Relaxed structures: Fm-3m Rh(100) on P42/n Zr3Ge(100)

8 cells of Rh(100) on 1 of Zr3Ge(100), with [011] along [001]; the film is strained by +3.2% and +1.8% in the plane and −2.1% along its normal. The learned potential PET-MAD placed the film on the substrate, for up to three pairs of terminations. DFT then relaxed up to 6 Å on each side of the interface, with the rest of the substrate held and the rest of the film rigid, and the same atoms of each slab alone.

The interface (Ge12Rh56Zr36), relaxed in r2SCAN+rVV10:
104
Lattice="5.4603 0 0 0 11.0786 0 0 0 40.96" pbc="T T F"
Zr 2.363 10.204 6.517
Zr 5.452 0.844 6.738
Zr 1.574 5.7 7.094
Zr 5.414 8.619 7.405
Ge 4.33 5.969 7.546
Zr 2.675 2.034 7.756
Zr 0.001 3.552 8.484
Ge 3.917 10.636 8.677
Zr 2.723 7.969 8.792
Zr 1.23 10.785 9.397
Zr 2.851 4.67 9.747
Zr 0.242 6.699 9.935
Ge 1.566 2.291 10.455
Zr 4.249 1.547 10.594
Zr 4.247 9.521 11.214
Ge 1.577 8.795 11.374
Zr 0.182 4.361 11.82
Zr 2.912 6.447 12.091
Zr 1.209 0.295 12.46
Zr 2.769 3.147 12.91
Ge 3.894 0.459 13.18
Zr 0.039 7.536 13.305
Zr 2.691 9.081 14.06
Ge 4.296 5.08 14.185
Zr 5.421 2.392 14.455
Zr 1.521 5.244 14.905
Zr 5.278 10.171 15.274
Zr 2.548 1.178 15.544
Ge 1.164 7.806 15.993
Zr 3.939 7.087 16.157
Zr 3.939 3.992 16.748
Ge 1.164 3.272 16.911
Zr 2.567 9.897 17.343
Zr 5.257 0.949 17.607
Zr 1.495 5.828 18.011
Zr 5.454 8.674 18.447
Ge 4.263 6.015 18.695
Zr 2.667 2.039 18.877
Zr 0.032 3.572 19.637
Ge 3.956 10.614 19.645
Zr 2.726 7.989 19.97
Zr 1.293 10.807 20.482
Zr 2.867 4.699 20.838
Zr 0.193 6.576 21.04
Zr 4.233 1.514 21.603
Ge 1.545 2.241 21.551
Zr 4.344 9.351 22.166
Rh 2.938 7.072 22.482
Ge 1.632 9.128 22.676
Rh 4.351 4.961 22.948
Rh 1.449 4.968 22.994
Rh 0.26 0.069 23.362
Rh 2.897 0.071 23.409
Rh 2.914 2.78 23.527
Rh 0.124 7.382 23.469
Rh 0.175 2.713 23.558
Rh 1.543 9.422 25.226
Rh 4.281 9.471 25.189
Rh 4.285 1.235 25.338
Rh 1.549 1.259 25.379
Rh 4.274 3.978 25.436
Rh 1.621 6.636 25.365
Rh 4.193 6.63 25.368
Rh 1.556 3.999 25.474
Rh 0.176 8.107 27.092
Rh 2.919 8.127 27.116
Rh 2.912 10.843 27.11
Rh 0.182 10.854 27.118
Rh 0.179 2.569 27.203
Rh 2.921 2.557 27.213
Rh 2.909 5.333 27.231
Rh 0.179 5.356 27.204
Rh 1.548 1.179 29.014
Rh 4.278 1.179 29.014
Rh 1.548 3.949 29.014
Rh 4.278 3.949 29.014
Rh 1.548 6.718 29.014
Rh 4.278 6.718 29.014
Rh 1.548 9.488 29.014
Rh 4.278 9.488 29.014
Rh 0.183 2.564 30.868
Rh 2.913 2.564 30.868
Rh 0.183 5.334 30.868
Rh 2.913 5.334 30.868
Rh 0.183 8.104 30.868
Rh 2.913 8.104 30.868
Rh 0.183 10.873 30.868
Rh 2.913 10.873 30.868
Rh 1.549 1.177 32.725
Rh 4.279 1.177 32.725
Rh 1.549 3.947 32.725
Rh 4.279 3.947 32.725
Rh 1.549 6.717 32.725
Rh 4.279 6.717 32.725
Rh 1.549 9.486 32.725
Rh 4.279 9.486 32.725
Rh 0.187 2.561 34.468
Rh 2.917 2.561 34.468
Rh 0.187 5.33 34.468
Rh 2.917 5.33 34.468
Rh 0.187 8.1 34.468
Rh 2.917 8.1 34.468
Rh 0.187 10.87 34.468
Rh 2.917 10.87 34.468

The strained slab of Fm-3m Rh(100) alone (Rh56), relaxed in r2SCAN+rVV10:
56
Lattice="5.4603 0 0 0 11.0786 0 0 0 24" pbc="T T F"
Rh 0.182 2.566 6.538
Rh 2.912 2.566 6.538
Rh 0.182 5.336 6.538
Rh 2.912 5.336 6.538
Rh 0.182 8.106 6.538
Rh 2.912 8.106 6.538
Rh 0.182 10.875 6.538
Rh 2.912 10.875 6.538
Rh 1.547 1.182 8.292
Rh 4.277 1.182 8.292
Rh 1.547 3.951 8.292
Rh 4.277 3.951 8.292
Rh 1.547 6.721 8.292
Rh 4.277 6.721 8.292
Rh 1.547 9.491 8.292
Rh 4.277 9.491 8.292
Rh 0.182 2.567 10.147
Rh 2.912 2.567 10.147
Rh 0.182 5.336 10.147
Rh 2.912 5.336 10.147
Rh 0.182 8.106 10.147
Rh 2.912 8.106 10.147
Rh 0.182 10.876 10.147
Rh 2.912 10.876 10.147
Rh 1.546 1.182 11.999
Rh 4.277 1.182 11.999
Rh 1.546 3.952 11.999
Rh 4.277 3.952 11.999
Rh 1.546 6.721 11.999
Rh 4.277 6.721 11.999
Rh 1.546 9.491 11.999
Rh 4.277 9.491 11.999
Rh 0.182 2.567 13.853
Rh 2.912 2.567 13.853
Rh 0.182 5.337 13.853
Rh 2.912 5.337 13.853
Rh 0.182 8.107 13.853
Rh 2.912 8.107 13.853
Rh 0.182 10.876 13.853
Rh 2.912 10.876 13.853
Rh 1.547 1.18 15.71
Rh 4.277 1.18 15.71
Rh 1.547 3.95 15.71
Rh 4.277 3.95 15.71
Rh 1.547 6.72 15.71
Rh 4.277 6.72 15.71
Rh 1.547 9.489 15.71
Rh 4.277 9.489 15.71
Rh 0.186 2.564 17.453
Rh 2.916 2.564 17.453
Rh 0.186 5.333 17.453
Rh 2.916 5.333 17.453
Rh 0.186 8.103 17.453
Rh 2.916 8.103 17.453
Rh 0.186 10.873 17.453
Rh 2.916 10.873 17.453

The interface (Ge12Rh56Zr36), relaxed in r2SCAN+rVV10:
104
Lattice="5.4603 0 0 0 11.0786 0 0 0 43.2" pbc="T T F"
Ge 1.363 7.91 7.564
Zr 4.044 7.181 7.695
Zr 4.011 4.002 8.2
Ge 1.189 3.239 8.255
Zr 2.559 9.992 8.885
Zr 5.386 0.949 9.167
Zr 1.455 5.771 9.279
Zr 5.376 8.69 9.895
Ge 4.235 5.976 10.106
Zr 2.7 2.026 10.213
Zr 0.007 3.51 10.992
Ge 3.914 10.656 11.148
Zr 2.721 7.941 11.326
Zr 1.229 10.797 11.824
Zr 2.869 4.634 12.196
Zr 0.156 6.697 12.476
Ge 1.566 2.267 12.925
Zr 4.251 1.547 13.088
Zr 4.251 9.531 13.679
Ge 1.566 8.812 13.843
Zr 0.182 4.361 14.291
Zr 2.912 6.447 14.562
Zr 1.209 0.295 14.931
Zr 2.769 3.147 15.381
Ge 3.894 0.459 15.651
Zr 0.039 7.536 15.776
Zr 2.691 9.081 16.531
Ge 4.296 5.08 16.656
Zr 5.421 2.392 16.926
Zr 1.521 5.244 17.376
Zr 5.278 10.171 17.745
Zr 2.548 1.178 18.015
Ge 1.148 7.827 18.406
Zr 3.911 7.101 18.487
Zr 3.937 3.901 19.285
Ge 1.198 3.222 19.518
Zr 2.462 9.89 19.85
Zr 5.125 0.996 20.086
Zr 1.492 5.885 20.354
Zr 5.217 8.867 20.662
Ge 4.284 6.046 20.953
Zr 2.695 2.107 21.929
Zr 0.037 3.475 22.261
Ge 3.649 10.68 22.279
Zr 2.833 8.064 22.431
Zr 0.855 10.691 22.801
Zr 2.853 5.006 23.058
Zr 0.213 7.05 23.09
Rh 4.354 9.172 24.329
Rh 4.347 0.873 24.43
Rh 1.492 3.48 24.538
Rh 4.315 3.509 24.589
Rh 1.681 0.905 24.674
Rh 1.643 9.06 24.681
Rh 4.25 6.348 24.892
Rh 1.66 6.37 24.944
Rh 0.232 2.144 26.513
Rh 3 2.194 26.548
Rh 0.228 4.861 26.543
Rh 0.213 7.868 26.55
Rh 0.248 10.548 26.467
Rh 3.045 10.55 26.451
Rh 2.965 4.835 26.58
Rh 3.014 7.85 26.603
Rh 4.346 6.347 28.349
Rh 1.608 6.356 28.339
Rh 1.615 0.81 28.361
Rh 4.348 0.803 28.364
Rh 1.603 3.548 28.382
Rh 4.351 3.548 28.387
Rh 1.615 9.178 28.357
Rh 4.357 9.174 28.378
Rh 0.249 2.2 30.215
Rh 2.979 2.2 30.215
Rh 0.249 4.97 30.215
Rh 2.979 4.97 30.215
Rh 0.249 7.739 30.215
Rh 2.979 7.739 30.215
Rh 0.249 10.509 30.215
Rh 2.979 10.509 30.215
Rh 1.615 0.816 32.069
Rh 4.345 0.816 32.069
Rh 1.615 3.585 32.069
Rh 4.345 3.585 32.069
Rh 1.615 6.355 32.069
Rh 4.345 6.355 32.069
Rh 1.615 9.124 32.069
Rh 4.345 9.124 32.069
Rh 0.25 2.198 33.926
Rh 2.98 2.198 33.926
Rh 0.25 4.968 33.926
Rh 2.98 4.968 33.926
Rh 0.25 7.738 33.926
Rh 2.98 7.738 33.926
Rh 0.25 10.507 33.926
Rh 2.98 10.507 33.926
Rh 1.619 0.812 35.67
Rh 4.349 0.812 35.67
Rh 1.619 3.582 35.67
Rh 4.349 3.582 35.67
Rh 1.619 6.351 35.67
Rh 4.349 6.351 35.67
Rh 1.619 9.121 35.67
Rh 4.349 9.121 35.67

The interface (Ge12Rh56Zr36), relaxed in r2SCAN+rVV10:
104
Lattice="5.4603 0 0 0 11.0786 0 0 0 43.2" pbc="T T F"
Ge 1.274 3.308 7.512
Zr 4.08 3.885 7.523
Zr 2.435 10.018 8.227
Zr 5.428 0.938 8.396
Zr 1.501 5.831 8.666
Zr 5.366 8.645 9.094
Ge 4.264 6.015 9.211
Zr 2.728 1.977 9.472
Zr 0.044 3.531 10.236
Ge 3.926 10.632 10.382
Zr 2.703 7.966 10.552
Zr 1.232 10.804 11.075
Zr 2.872 4.658 11.393
Zr 0.177 6.695 11.62
Ge 1.59 2.29 12.186
Zr 4.265 1.544 12.327
Zr 4.251 9.531 12.915
Ge 1.566 8.812 13.079
Zr 0.182 4.361 13.527
Zr 2.912 6.447 13.798
Zr 1.209 0.295 14.167
Zr 2.769 3.147 14.617
Ge 3.894 0.459 14.886
Zr 0.039 7.536 15.011
Zr 2.691 9.081 15.767
Ge 4.296 5.08 15.892
Zr 5.421 2.392 16.162
Zr 1.521 5.244 16.612
Zr 5.278 10.171 16.981
Zr 2.548 1.178 17.251
Ge 1.164 7.806 17.7
Zr 3.939 7.087 17.863
Zr 3.885 4.019 18.513
Ge 1.099 3.344 18.626
Zr 2.59 9.844 18.937
Zr 5.108 0.975 19.349
Zr 1.651 5.936 19.82
Zr 5.42 8.766 20.051
Zr 2.423 1.836 20.46
Ge 4.407 6.095 20.505
Zr 0.066 3.583 21.326
Ge 3.733 10.506 21.276
Zr 3.372 8.067 22.47
Zr 0.934 10.177 22.631
Zr 3.11 4.685 22.685
Zr 0.613 6.739 22.746
Zr 3.796 1.445 23.052
Ge 1.081 1.861 23.161
Rh 5.018 3.437 24.347
Rh 2.131 8.729 24.615
Rh 4.892 8.74 24.63
Rh 2.279 3.264 24.736
Rh 2.147 5.98 24.693
Rh 4.772 6.036 24.697
Rh 2.192 0.34 24.796
Rh 4.995 0.3 24.793
Rh 0.787 4.578 26.545
Rh 0.776 7.375 26.545
Rh 0.822 1.813 26.564
Rh 3.591 1.841 26.561
Rh 3.569 4.552 26.577
Rh 3.514 7.344 26.569
Rh 0.828 10.043 26.644
Rh 3.555 10.057 26.576
Rh 2.196 0.419 28.39
Rh 4.917 0.423 28.394
Rh 2.182 3.193 28.389
Rh 4.922 3.188 28.402
Rh 2.177 5.963 28.392
Rh 4.912 5.958 28.399
Rh 2.18 8.698 28.427
Rh 4.903 8.7 28.427
Rh 0.818 1.801 30.253
Rh 3.548 1.801 30.253
Rh 0.818 4.571 30.253
Rh 3.548 4.571 30.253
Rh 0.818 7.341 30.253
Rh 3.548 7.341 30.253
Rh 0.818 10.111 30.253
Rh 3.548 10.111 30.253
Rh 2.184 0.417 32.107
Rh 4.914 0.417 32.107
Rh 2.184 3.187 32.107
Rh 4.914 3.187 32.107
Rh 2.184 5.956 32.107
Rh 4.914 5.956 32.107
Rh 2.184 8.726 32.107
Rh 4.914 8.726 32.107
Rh 0.819 1.8 33.963
Rh 3.549 1.8 33.963
Rh 0.819 4.569 33.963
Rh 3.549 4.569 33.963
Rh 0.819 7.339 33.963
Rh 3.549 7.339 33.963
Rh 0.819 10.109 33.963
Rh 3.549 10.109 33.963
Rh 2.188 0.414 35.707
Rh 4.918 0.414 35.707
Rh 2.188 3.183 35.707
Rh 4.918 3.183 35.707
Rh 2.188 5.953 35.707
Rh 4.918 5.953 35.707
Rh 2.188 8.723 35.707
Rh 4.918 8.723 35.707
